Relaxed structures from a DFT study of the Si vacancy at the Si core of the basal 90° Shockley partial in SiC (P63mc)

They can include metastable forms and reference structures, such as a clean host or a free molecule. Learned potentials proposed many of the starting structures, and made any amorphous part.

The defect in the dipole's cell (C448Si447, net moment 2 μB), relaxed in r2SCAN:
895
Lattice="19.5527 -20.1928 -1.5565 17.7566 20.1928 1.5522 0 0 12.3107" pbc="T T T"
Si 8.972 -2.387 -0.185
C 8.887 -5.506 -0.062
C 17.578 -17.961 -0.02
Si 19.368 -17.341 -0.014
C 19.456 -15.447 -0.013
Si 15.943 -14.789 -0.011
Si 21.244 -14.824 -0.014
C 15.973 -12.9 -0.011
C 21.284 -12.921 -0.016
Si 14.209 -12.269 -0.009
Si 19.514 -12.286 -0.014
Si 24.854 -12.31 -0.023
C 14.206 -10.397 -0.01
C 19.521 -10.394 -0.013
C 24.865 -10.398 -0.019
Si 12.429 -9.788 -0.01
Si 17.743 -9.762 -0.011
Si 23.084 -9.755 -0.015
Si 28.432 -9.758 -0.023
C 12.411 -7.914 -0.016
C 17.72 -7.87 -0.01
C 23.076 -7.842 -0.012
C 28.438 -7.827 -0.02
Si 8.881 -7.356 -0.032
Si 14.17 -7.28 -0.01
Si 19.489 -7.24 -0.01
Si 24.858 -7.193 -0.014
Si 30.228 -7.198 -0.028
C 14.129 -5.403 -0.008
C 19.436 -5.35 -0.007
C 24.831 -5.277 -0.01
C 30.25 -5.28 -0.036
Si 10.642 -4.887 -0.018
Si 5.404 -4.814 -0.021
Si 15.874 -4.746 -0.005
Si 21.201 -4.706 -0.009
Si 32.067 -4.677 -0.023
Si 26.618 -4.592 0.005
C 10.651 -3.056 -0.008
C 5.485 -2.927 -0.02
C 15.776 -2.855 0.003
C 21.089 -2.811 -0.007
C 32.142 -2.769 -0.029
C 26.574 -2.633 0.043
Si 13.99 -2.253 0.005
Si 3.783 -2.239 0.008
Si 19.271 -2.198 -0.002
Si 24.653 -2.111 0.004
Si 30.354 -2.092 -0.049
C 13.792 -0.365 0.03
C 19.074 -0.312 0.004
C 35.986 -0.299 -0.024
C 4.048 -0.347 0.067
Si 5.928 0.242 0.12
Si 11.995 0.229 0.072
Si 27.19 0.56 0.423
Si 9.407 0.204 1.202
C 8.068 -3.029 1.362
Si 25.102 0.531 1.43
C 8.971 2.096 1.412
C 20.229 -17.979 1.528
C 22.12 -15.466 1.526
C 16.811 -15.427 1.525
Si 23.921 -14.852 1.519
Si 18.588 -14.805 1.525
C 13.33 -12.876 1.53
C 18.625 -12.909 1.525
C 23.954 -12.94 1.518
Si 16.86 -12.276 1.526
Si 22.179 -12.295 1.522
C 11.55 -10.407 1.53
C 16.861 -10.394 1.527
C 22.191 -10.394 1.523
C 27.539 -10.408 1.515
Si 9.772 -9.811 1.53
Si 15.085 -9.772 1.528
Si 20.409 -9.761 1.526
Si 25.76 -9.754 1.52
C 9.763 -7.945 1.515
C 15.063 -7.889 1.527
C 20.391 -7.861 1.528
C 25.76 -7.831 1.523
Si 11.528 -7.325 1.529
Si 16.824 -7.254 1.529
Si 22.167 -7.225 1.527
Si 27.544 -7.182 1.521
C 6.253 -5.459 1.516
C 11.507 -5.463 1.531
C 16.772 -5.369 1.532
C 22.119 -5.33 1.529
C 27.549 -5.257 1.524
Si 8.026 -4.879 1.458
Si 13.24 -4.786 1.531
Si 18.526 -4.724 1.532
Si 23.893 -4.673 1.528
Si 29.377 -4.648 1.517
C 2.879 -2.871 1.538
C 13.168 -2.895 1.543
C 18.415 -2.831 1.537
C 23.786 -2.778 1.531
C 29.446 -2.752 1.514
Si 6.368 -2.36 1.525
Si 11.395 -2.311 1.527
Si 16.614 -2.215 1.544
Si 21.949 -2.176 1.534
Si 33.102 -2.165 1.513
C 1.332 -0.316 1.542
C 21.73 -0.293 1.538
C 33.339 -0.272 1.476
Si 19.921 0.327 1.546
Si 35.146 0.341 1.51
Si 29.92 0.404 1.52
C 3.35 2.193 1.547
C 19.743 2.218 1.549
Si 5.181 2.795 1.541
Si 10.757 2.758 1.515
Si 16.166 2.821 1.549
Si 31.863 2.902 1.544
C 5.249 4.696 1.532
C 10.692 4.661 1.529
C 16.077 4.713 1.546
C 31.927 4.787 1.545
Si 7.058 5.307 1.506
Si 12.474 5.317 1.539
Si 17.849 5.353 1.548
C 7.078 7.23 1.523
C 12.446 7.229 1.539
C 17.804 7.25 1.547
C 28.431 7.326 1.549
Si 10.656 7.857 1.534
Si 16.017 7.871 1.544
C 10.658 9.777 1.535
C 16.007 9.767 1.542
C 21.331 9.761 1.546
C 26.644 9.773 1.545
Si 14.228 10.408 1.539
Si 19.559 10.394 1.544
Si 24.868 10.378 1.545
C 24.864 12.247 1.537
C 14.245 12.317 1.537
C 19.569 12.286 1.543
Si 16.035 12.935 1.54
Si 21.345 12.896 1.542
C 16.084 14.831 1.54
C 21.384 14.779 1.541
Si 17.882 15.453 1.544
C 17.989 17.35 1.548
Si 16.237 18 1.541
Si 27.658 -2.081 1.59
C 11.157 -0.42 1.593
C 16.405 -0.33 1.563
Si 3.144 0.302 1.562
Si 14.58 0.286 1.586
C 14.392 2.179 1.552
C 30.092 2.297 1.564
C 24.924 2.383 1.571
Si 21.489 2.859 1.552
Si 26.673 2.997 1.643
C 21.41 4.744 1.556
C 26.673 4.85 1.596
Si 23.16 5.397 1.566
Si 28.433 5.464 1.558
C 23.126 7.276 1.557
Si 21.349 7.882 1.551
Si 26.654 7.911 1.558
C 6.741 -0.524 1.757
C 28.165 -0.238 1.771
C 8.275 -0.527 2.47
Si 8.805 -2.358 2.905
Si 8.881 -7.342 3.049
C 8.876 -5.481 3.021
Si 24.69 -2.124 3.044
C 24.451 -0.24 3.034
C 30.826 -0.244 2.997
Si 32.564 0.368 3.039
Si 7.943 2.719 2.97
C 7.956 4.642 3.024
C 17.576 -17.96 3.061
Si 19.366 -17.339 3.065
C 19.455 -15.446 3.064
Si 15.956 -14.773 3.065
Si 21.243 -14.822 3.063
C 15.981 -12.89 3.067
C 21.283 -12.921 3.061
Si 14.212 -12.27 3.069
Si 19.513 -12.286 3.064
Si 24.856 -12.313 3.054
C 14.208 -10.399 3.068
C 19.52 -10.394 3.065
C 24.866 -10.401 3.058
Si 12.432 -9.793 3.069
Si 17.742 -9.763 3.066
Si 23.084 -9.758 3.062
Si 28.432 -9.76 3.055
C 12.417 -7.925 3.062
C 17.719 -7.871 3.068
C 23.074 -7.848 3.065
C 28.439 -7.832 3.059
Si 14.172 -7.281 3.065
Si 19.488 -7.241 3.067
Si 24.855 -7.203 3.063
Si 30.229 -7.201 3.065
C 14.132 -5.404 3.066
C 19.434 -5.351 3.07
C 24.828 -5.293 3.062
C 30.254 -5.285 3.07
Si 5.405 -4.82 3.065
Si 10.616 -4.832 3.051
Si 15.873 -4.744 3.072
Si 21.198 -4.709 3.068
Si 32.079 -4.691 3.064
Si 26.617 -4.625 3.057
C 5.49 -2.942 3.072
C 10.573 -2.936 3.057
C 15.772 -2.851 3.08
C 21.084 -2.815 3.071
C 32.172 -2.796 3.067
C 26.57 -2.695 3.051
Si 3.777 -2.249 3.078
Si 13.981 -2.247 3.087
Si 19.271 -2.2 3.076
Si 30.403 -2.105 3.053
C 3.965 -0.351 3.106
C 13.706 -0.364 3.142
C 19.073 -0.315 3.082
C 35.988 -0.298 3.064
Si 5.761 0.239 3.144
Si 0.494 0.323 3.086
Si 17.266 0.311 3.091
Si 22.591 0.356 3.068
C 6.067 2.13 3.065
C 11.668 2.121 3.086
C 17.086 2.204 3.087
C 22.374 2.24 3.097
C 32.717 2.262 3.072
Si 2.486 2.83 3.089
Si 13.461 2.783 3.091
Si 18.844 2.84 3.087
Si 24.092 2.92 3.125
Si 34.489 2.876 3.072
Si 29.285 3.006 3.099
C 13.383 4.683 3.081
C 18.754 4.727 3.088
C 24.044 4.792 3.119
C 29.307 4.858 3.089
Si 9.762 5.28 3.063
Si 15.164 5.336 3.084
Si 20.515 5.368 3.094
Si 25.794 5.437 3.132
Si 31.076 5.444 3.084
C 9.76 7.21 3.072
C 15.126 7.24 3.083
C 20.471 7.257 3.09
C 25.776 7.305 3.105
Si 7.979 7.863 3.065
Si 13.336 7.863 3.08
Si 18.689 7.876 3.086
Si 24 7.896 3.097
Si 29.314 7.923 3.087
C 13.332 9.771 3.079
C 18.673 9.764 3.083
C 23.985 9.764 3.086
Si 11.552 10.423 3.075
Si 16.899 10.401 3.081
Si 22.213 10.386 3.085
C 11.564 12.348 3.075
C 16.914 12.301 3.08
C 22.215 12.267 3.081
Si 18.696 12.919 3.082
Si 23.989 12.865 3.076
Si 13.361 12.958 3.075
C 18.746 14.809 3.082
C 13.401 14.859 3.073
Si 20.532 15.427 3.082
Si 15.211 15.473 3.079
C 15.314 17.372 3.079
Si 18.9 17.98 3.089
Si 11.825 0.221 3.188
C 27.541 2.372 3.179
Si 27.898 0.561 3.475
Si 8.338 0.213 4.292
C 8.054 -3.008 4.496
Si 29.993 0.56 4.455
C 8.797 2.081 4.501
C 20.226 -17.977 4.605
Si 22.034 -17.36 4.608
C 22.119 -15.465 4.601
C 16.809 -15.427 4.604
Si 23.92 -14.851 4.594
Si 18.587 -14.806 4.604
C 13.328 -12.879 4.608
C 18.625 -12.91 4.604
C 23.954 -12.94 4.593
Si 16.86 -12.275 4.606
Si 22.179 -12.297 4.599
C 11.551 -10.411 4.608
C 16.861 -10.393 4.606
C 22.19 -10.398 4.601
C 27.539 -10.41 4.593
Si 9.774 -9.812 4.605
Si 15.085 -9.771 4.607
Si 20.408 -9.762 4.604
Si 25.759 -9.758 4.597
C 9.765 -7.947 4.587
C 15.062 -7.888 4.606
C 20.389 -7.862 4.605
C 25.756 -7.837 4.601
Si 11.527 -7.322 4.592
Si 16.823 -7.254 4.607
Si 22.165 -7.228 4.604
Si 27.541 -7.188 4.598
C 6.254 -5.465 4.598
C 11.506 -5.458 4.584
C 16.771 -5.369 4.61
C 22.119 -5.331 4.605
C 27.531 -5.263 4.601
Si 8.018 -4.87 4.557
Si 13.247 -4.797 4.605
Si 18.526 -4.726 4.61
Si 23.895 -4.679 4.6
Si 29.331 -4.603 4.594
C 2.882 -2.865 4.619
C 13.182 -2.916 4.614
C 18.415 -2.833 4.615
C 23.801 -2.775 4.592
C 29.326 -2.631 4.586
Si 11.414 -2.364 4.627
Si 6.372 -2.3 4.608
Si 16.616 -2.216 4.619
Si 21.955 -2.179 4.604
Si 33.114 -2.166 4.599
Si 27.379 -2.088 4.646
C 1.347 -0.316 4.637
C 16.418 -0.33 4.627
C 21.739 -0.297 4.604
C 33.357 -0.274 4.596
Si 14.605 0.288 4.642
Si 19.924 0.325 4.616
Si 35.152 0.342 4.61
Si 25.194 0.377 4.641
C 3.365 2.188 4.632
C 14.408 2.181 4.625
C 19.742 2.217 4.628
C 30.157 2.409 4.619
Si 10.687 2.685 4.598
Si 5.201 2.781 4.625
Si 16.173 2.824 4.625
Si 21.488 2.856 4.635
Si 31.903 2.95 4.612
C 10.658 4.62 4.609
C 5.257 4.686 4.613
C 16.08 4.714 4.623
C 21.41 4.743 4.635
C 31.949 4.82 4.618
Si 7.065 5.294 4.585
Si 12.457 5.297 4.616
Si 17.85 5.355 4.625
Si 23.159 5.401 4.648
Si 28.432 5.453 4.637
C 7.081 7.222 4.6
C 12.438 7.218 4.616
C 17.804 7.25 4.624
C 23.124 7.278 4.638
C 28.43 7.319 4.627
Si 10.655 7.857 4.612
Si 16.018 7.872 4.621
Si 21.348 7.883 4.63
Si 26.655 7.905 4.641
C 10.658 9.776 4.613
C 16.007 9.768 4.62
C 21.33 9.762 4.624
C 26.643 9.768 4.625
Si 14.229 10.409 4.617
Si 19.559 10.394 4.622
Si 24.87 10.379 4.623
C 14.245 12.317 4.616
C 19.569 12.285 4.621
C 24.866 12.251 4.615
Si 16.035 12.934 4.619
Si 21.344 12.895 4.621
C 16.086 14.829 4.619
C 21.383 14.777 4.62
Si 17.883 15.453 4.622
C 17.992 17.351 4.628
Si 16.24 17.999 4.622
C 6.59 -0.404 4.686
Si 3.171 0.297 4.664
C 24.986 2.27 4.653
Si 26.697 2.944 4.719
C 26.68 4.815 4.673
C 11.027 -0.534 4.837
C 26.958 -0.26 4.846
C 9.483 -0.555 5.513
Si 8.972 -2.387 5.97
C 17.572 -17.961 6.139
Si 19.365 -17.341 6.144
C 19.455 -15.448 6.143
Si 15.946 -14.783 6.142
Si 21.243 -14.824 6.142
C 15.975 -12.895 6.144
C 21.284 -12.922 6.14
Si 14.209 -12.27 6.146
Si 19.513 -12.287 6.142
Si 24.853 -12.312 6.132
C 14.206 -10.397 6.145
C 19.521 -10.395 6.143
C 24.864 -10.401 6.137
Si 12.43 -9.789 6.145
Si 17.743 -9.763 6.145
Si 23.08 -9.762 6.14
Si 28.432 -9.76 6.134
C 12.411 -7.915 6.139
C 17.719 -7.871 6.146
C 23.067 -7.856 6.143
C 28.437 -7.83 6.138
Si 8.882 -7.356 6.123
Si 14.17 -7.28 6.145
Si 19.488 -7.241 6.145
Si 24.846 -7.215 6.141
Si 30.225 -7.194 6.133
C 8.887 -5.506 6.093
C 14.129 -5.403 6.148
C 19.434 -5.352 6.148
C 24.808 -5.315 6.143
C 30.242 -5.269 6.129
Si 10.642 -4.887 6.138
Si 5.404 -4.814 6.134
Si 15.874 -4.747 6.15
Si 21.199 -4.71 6.145
Si 26.592 -4.669 6.148
Si 32.065 -4.675 6.134
C 10.651 -3.056 6.147
C 5.485 -2.927 6.136
C 21.088 -2.815 6.146
C 32.137 -2.769 6.128
Si 30.349 -2.075 6.107
C 35.991 -0.299 6.15
C 30.65 -0.192 6.054
Si 32.487 0.384 6.112
C 11.695 2.122 6.142
C 32.705 2.268 6.149
Si 7.954 2.722 6.089
C 7.96 4.645 6.123
Si 9.762 5.283 6.143
C 9.761 7.212 6.149
Si 7.979 7.863 6.143
C 15.776 -2.855 6.158
C 26.503 -2.778 6.161
Si 13.99 -2.253 6.16
Si 3.783 -2.239 6.164
Si 19.271 -2.2 6.153
Si 24.641 -2.145 6.154
C 13.791 -0.365 6.184
C 4.048 -0.347 6.223
C 19.074 -0.315 6.159
C 24.334 -0.27 6.152
Si 11.995 0.229 6.227
Si 0.486 0.324 6.166
Si 17.256 0.311 6.17
Si 22.555 0.344 6.157
C 6.098 2.139 6.182
C 17.082 2.203 6.167
C 22.381 2.235 6.172
Si 13.473 2.795 6.154
Si 18.841 2.838 6.166
Si 24.11 2.903 6.183
Si 34.484 2.875 6.152
Si 29.279 2.978 6.167
C 13.388 4.689 6.156
C 18.752 4.726 6.166
C 24.051 4.777 6.183
C 29.303 4.841 6.168
Si 15.167 5.339 6.159
Si 20.513 5.367 6.171
Si 25.808 5.402 6.215
Si 31.072 5.438 6.158
C 15.127 7.242 6.159
C 20.469 7.257 6.168
C 25.782 7.281 6.187
Si 13.337 7.862 6.155
Si 18.688 7.876 6.164
Si 24.005 7.888 6.175
Si 29.313 7.919 6.165
C 13.333 9.77 6.155
C 18.673 9.764 6.161
C 23.988 9.758 6.163
Si 11.553 10.42 6.154
Si 16.899 10.401 6.159
Si 22.215 10.383 6.162
C 11.567 12.341 6.157
C 16.914 12.301 6.158
C 22.217 12.265 6.159
Si 18.697 12.919 6.16
Si 23.99 12.862 6.155
Si 13.362 12.956 6.158
C 18.746 14.81 6.161
C 13.405 14.856 6.16
Si 20.533 15.429 6.162
Si 15.214 15.471 6.16
C 15.321 17.369 6.163
Si 18.902 17.981 6.171
Si 5.928 0.242 6.276
C 27.558 2.302 6.257
Si 27.467 0.359 6.667
Si 9.407 0.204 7.357
C 8.068 -3.03 7.518
Si 8.026 -4.879 7.613
Si 27.504 -2.131 7.636
Si 25.213 0.475 7.63
Si 29.811 0.515 7.573
C 8.971 2.096 7.567
C 20.226 -17.979 7.685
Si 22.036 -17.363 7.689
C 22.119 -15.467 7.682
C 16.805 -15.428 7.681
Si 23.92 -14.853 7.675
Si 18.584 -14.807 7.681
C 13.328 -12.88 7.686
C 18.624 -12.911 7.681
C 23.954 -12.941 7.674
Si 16.859 -12.276 7.682
Si 22.178 -12.297 7.679
C 11.55 -10.411 7.685
C 16.861 -10.394 7.683
C 22.19 -10.398 7.681
C 27.539 -10.408 7.673
Si 9.773 -9.811 7.684
Si 15.085 -9.773 7.684
Si 20.407 -9.763 7.682
Si 25.759 -9.758 7.676
C 9.764 -7.945 7.67
C 15.062 -7.89 7.683
C 20.388 -7.864 7.684
C 25.756 -7.837 7.679
Si 11.528 -7.325 7.683
Si 16.823 -7.254 7.685
Si 22.163 -7.23 7.682
Si 27.541 -7.189 7.681
C 6.254 -5.459 7.671
C 11.507 -5.463 7.686
C 16.771 -5.369 7.688
C 22.114 -5.336 7.685
C 27.535 -5.267 7.685
Si 13.24 -4.786 7.686
Si 18.526 -4.726 7.688
Si 23.886 -4.685 7.684
Si 29.346 -4.622 7.67
C 2.88 -2.871 7.695
C 13.168 -2.895 7.698
C 18.415 -2.833 7.692
C 23.776 -2.79 7.689
C 29.372 -2.683 7.658
Si 6.369 -2.36 7.681
Si 11.395 -2.311 7.682
Si 16.614 -2.216 7.699
Si 21.944 -2.182 7.69
Si 33.087 -2.16 7.671
C 11.158 -0.42 7.748
C 1.334 -0.316 7.703
C 16.403 -0.33 7.716
C 21.724 -0.299 7.695
C 33.314 -0.268 7.658
Si 3.145 0.302 7.72
Si 14.579 0.286 7.74
Si 19.918 0.325 7.701
Si 35.133 0.343 7.68
C 3.35 2.193 7.704
C 14.391 2.179 7.707
C 19.745 2.217 7.704
C 24.97 2.324 7.732
C 30.104 2.359 7.699
Si 5.181 2.795 7.697
Si 10.757 2.758 7.67
Si 16.165 2.821 7.704
Si 21.492 2.857 7.707
Si 31.87 2.923 7.688
C 5.249 4.696 7.688
C 10.692 4.661 7.685
C 16.075 4.712 7.7
C 21.41 4.742 7.71
C 31.932 4.801 7.696
Si 7.058 5.307 7.661
Si 12.474 5.317 7.694
Si 17.847 5.354 7.703
Si 23.162 5.39 7.72
Si 28.435 5.446 7.714
C 7.079 7.229 7.678
C 12.446 7.229 7.695
C 17.802 7.25 7.702
C 23.126 7.271 7.712
C 28.43 7.314 7.705
Si 10.657 7.856 7.69
Si 16.016 7.871 7.699
Si 21.349 7.881 7.706
Si 26.658 7.907 7.714
C 10.657 9.776 7.692
C 16.007 9.767 7.698
C 21.332 9.76 7.701
C 26.646 9.769 7.7
Si 14.228 10.407 7.696
Si 19.56 10.394 7.7
Si 24.87 10.376 7.7
C 24.865 12.246 7.693
C 14.246 12.316 7.697
C 19.57 12.286 7.698
Si 16.035 12.934 7.698
Si 21.346 12.895 7.697
C 16.086 14.829 7.7
C 21.385 14.779 7.697
Si 17.883 15.452 7.701
C 17.991 17.349 7.707
Si 16.24 17.999 7.702
Si 26.733 2.868 7.815
C 26.701 4.768 7.773
C 6.742 -0.524 7.912
C 8.276 -0.527 8.625
Si 8.806 -2.358 9.061
C 30.629 -0.196 9.124
Si 7.943 2.719 9.125
C 17.564 -17.96 9.214
Si 19.36 -17.34 9.22
C 19.451 -15.448 9.22
Si 15.951 -14.777 9.222
Si 21.24 -14.823 9.219
C 15.979 -12.893 9.222
C 21.282 -12.921 9.218
Si 14.211 -12.273 9.225
Si 19.512 -12.287 9.22
Si 24.855 -12.313 9.21
C 14.208 -10.401 9.224
C 19.52 -10.395 9.222
C 24.866 -10.401 9.216
Si 12.432 -9.794 9.223
Si 17.742 -9.764 9.223
Si 23.084 -9.758 9.218
Si 28.431 -9.758 9.214
C 12.417 -7.925 9.217
C 17.718 -7.872 9.224
C 23.074 -7.847 9.221
C 28.436 -7.827 9.22
Si 8.881 -7.343 9.203
Si 14.172 -7.281 9.22
Si 19.487 -7.242 9.224
Si 24.855 -7.201 9.218
Si 30.224 -7.192 9.217
C 8.876 -5.482 9.176
C 14.132 -5.404 9.221
C 19.433 -5.352 9.226
C 24.826 -5.289 9.219
C 30.239 -5.265 9.218
Si 5.405 -4.82 9.22
Si 10.616 -4.832 9.206
Si 15.873 -4.744 9.227
Si 21.197 -4.711 9.225
Si 32.061 -4.673 9.215
Si 26.611 -4.613 9.219
C 5.491 -2.942 9.227
C 10.573 -2.936 9.212
C 15.772 -2.851 9.235
C 21.083 -2.819 9.228
C 32.128 -2.768 9.212
C 26.553 -2.66 9.214
Si 3.779 -2.249 9.233
Si 13.981 -2.246 9.242
Si 19.268 -2.2 9.232
Si 24.672 -2.125 9.207
Si 30.339 -2.073 9.197
C 19.064 -0.316 9.233
C 35.981 -0.297 9.224
C 24.44 -0.248 9.188
Si 0.49 0.323 9.244
Si 17.261 0.311 9.244
Si 22.586 0.354 9.216
Si 32.464 0.384 9.182
C 6.068 2.13 9.22
C 11.668 2.121 9.242
C 17.083 2.204 9.241
C 22.382 2.239 9.247
C 32.694 2.268 9.224
Si 13.46 2.783 9.246
Si 18.84 2.841 9.24
Si 34.476 2.874 9.227
C 7.956 4.642 9.179
C 13.383 4.682 9.236
C 18.751 4.728 9.242
C 29.302 4.847 9.249
Si 9.762 5.28 9.219
Si 15.164 5.336 9.24
Si 20.512 5.368 9.246
Si 31.075 5.439 9.24
C 9.76 7.209 9.227
C 15.125 7.24 9.238
C 20.469 7.258 9.244
Si 7.979 7.863 9.221
Si 13.335 7.864 9.236
Si 18.688 7.876 9.241
Si 24.003 7.892 9.248
Si 29.313 7.918 9.242
C 13.331 9.772 9.235
C 18.673 9.764 9.238
C 23.987 9.761 9.24
Si 11.551 10.425 9.231
Si 16.899 10.401 9.237
Si 22.214 10.384 9.239
C 16.915 12.3 9.236
C 22.216 12.266 9.236
C 11.562 12.352 9.232
Si 18.697 12.918 9.237
Si 23.989 12.865 9.231
Si 13.359 12.962 9.233
C 18.747 14.809 9.239
C 13.396 14.866 9.233
Si 20.533 15.426 9.238
Si 15.208 15.476 9.236
C 15.304 17.376 9.237
Si 18.901 17.98 9.246
C 3.967 -0.351 9.262
C 13.706 -0.364 9.297
Si 5.763 0.239 9.3
Si 11.825 0.22 9.343
Si 24.106 2.909 9.267
Si 29.298 2.998 9.261
C 24.049 4.782 9.264
Si 25.803 5.417 9.276
C 25.78 7.291 9.254
C 27.622 2.173 9.446
C 27.982 0.768 10.079
Si 8.339 0.213 10.448
Si 29.821 0.593 10.607
Si 23.919 -14.85 10.749
C 23.954 -12.939 10.749
C 27.538 -10.408 10.749
C 9.764 -7.947 10.742
Si 11.527 -7.323 10.747
C 11.506 -5.458 10.739
Si 8.018 -4.87 10.712
Si 29.326 -4.592 10.749
C 8.054 -3.008 10.651
C 29.323 -2.622 10.74
Si 33.091 -2.16 10.745
C 21.715 -0.296 10.744
C 33.298 -0.268 10.729
C 8.798 2.081 10.657
Si 7.065 5.294 10.741
C 20.225 -17.978 10.756
Si 22.034 -17.36 10.762
C 22.119 -15.465 10.756
C 16.805 -15.43 10.76
Si 18.584 -14.808 10.76
C 13.327 -12.883 10.765
C 18.624 -12.911 10.76
Si 16.858 -12.277 10.762
Si 22.179 -12.295 10.755
C 11.551 -10.408 10.762
C 16.86 -10.394 10.762
C 22.191 -10.394 10.758
Si 9.773 -9.811 10.759
Si 15.085 -9.771 10.762
Si 20.409 -9.76 10.759
Si 25.76 -9.753 10.754
C 15.062 -7.888 10.761
C 20.392 -7.86 10.761
C 25.758 -7.828 10.757
Si 16.823 -7.254 10.763
Si 22.168 -7.224 10.76
Si 27.539 -7.173 10.758
C 6.254 -5.465 10.753
C 16.771 -5.369 10.766
C 22.123 -5.327 10.762
C 27.527 -5.235 10.763
Si 13.247 -4.796 10.76
Si 18.526 -4.725 10.766
Si 23.898 -4.669 10.76
C 2.882 -2.865 10.773
C 13.182 -2.916 10.77
C 18.415 -2.833 10.771
C 23.805 -2.771 10.758
Si 11.414 -2.364 10.783
Si 6.372 -2.301 10.763
Si 16.615 -2.216 10.775
Si 21.953 -2.176 10.762
Si 27.418 -1.991 10.78
C 6.591 -0.404 10.841
C 1.349 -0.316 10.79
C 16.417 -0.33 10.783
Si 3.172 0.297 10.818
Si 14.604 0.288 10.798
Si 19.912 0.326 10.763
Si 35.122 0.344 10.754
Si 25.19 0.409 10.757
C 3.365 2.188 10.786
C 14.407 2.181 10.78
C 19.738 2.218 10.778
C 24.984 2.291 10.806
C 30.149 2.402 10.785
Si 10.688 2.685 10.754
Si 5.201 2.781 10.781
Si 16.173 2.824 10.779
Si 21.483 2.86 10.781
Si 31.892 2.944 10.773
C 10.659 4.62 10.765
C 5.256 4.686 10.768
C 16.08 4.714 10.778
C 21.407 4.745 10.785
C 26.682 4.817 10.819
C 31.943 4.815 10.777
Si 12.457 5.297 10.772
Si 17.85 5.355 10.78
Si 23.155 5.405 10.791
Si 28.436 5.448 10.797
C 7.081 7.222 10.756
C 12.438 7.218 10.772
C 17.804 7.251 10.779
C 23.123 7.28 10.786
C 28.432 7.316 10.785
Si 10.654 7.857 10.767
Si 16.018 7.872 10.776
Si 21.347 7.884 10.783
Si 26.656 7.907 10.788
C 10.657 9.777 10.768
C 16.007 9.768 10.775
C 21.33 9.762 10.779
C 26.645 9.769 10.776
Si 14.229 10.41 10.772
Si 19.559 10.394 10.777
Si 24.87 10.379 10.777
C 14.246 12.32 10.771
C 19.569 12.285 10.776
C 24.866 12.251 10.769
Si 16.035 12.936 10.774
Si 21.345 12.895 10.775
C 16.084 14.832 10.774
C 21.384 14.777 10.775
Si 17.882 15.454 10.777
C 17.988 17.353 10.783
Si 16.234 18.001 10.777
C 27.051 -0.089 10.9
Si 26.7 2.955 10.877
C 11.028 -0.534 10.993
C 9.483 -0.555 11.668
C 30.575 -0.194 12.195
Si 7.954 2.722 12.244
C 24.288 -0.257 12.256
Si 0.484 0.324 12.312
Si 17.256 0.311 12.326
Si 22.528 0.348 12.286
Si 32.455 0.385 12.257
C 6.098 2.139 12.337
C 11.695 2.122 12.298
C 17.082 2.204 12.322
C 22.366 2.241 12.317
C 32.696 2.265 12.308
Si 13.473 2.795 12.31
Si 18.841 2.838 12.32
Si 24.084 2.93 12.327
Si 34.478 2.872 12.31
Si 29.277 2.962 12.346
C 7.96 4.645 12.279
C 13.388 4.689 12.312
C 18.752 4.727 12.321
C 24.041 4.797 12.328
C 29.302 4.831 12.335
Si 9.762 5.284 12.298
Si 15.167 5.339 12.314
Si 20.513 5.368 12.325
Si 31.07 5.434 12.32
C 9.761 7.212 12.304
C 15.127 7.242 12.314
C 20.47 7.258 12.322
C 25.777 7.302 12.331
Si 7.979 7.864 12.298
Si 13.337 7.863 12.31
Si 18.689 7.876 12.319
Si 24 7.895 12.326
Si 29.314 7.923 12.32
C 13.333 9.77 12.309
C 18.673 9.764 12.316
C 23.985 9.763 12.317
Si 11.553 10.422 12.307
Si 16.899 10.401 12.314
Si 22.213 10.385 12.317
C 11.567 12.343 12.305
C 16.915 12.301 12.313
C 22.216 12.266 12.314
Si 18.697 12.919 12.314
Si 23.99 12.862 12.31
Si 13.361 12.96 12.309
C 18.746 14.811 12.315
C 13.4 14.864 12.307
Si 20.533 15.429 12.316
Si 15.209 15.476 12.312
C 15.306 17.377 12.312
Si 18.902 17.981 12.325
C 27.528 2.372 12.439
Si 25.795 5.433 12.352
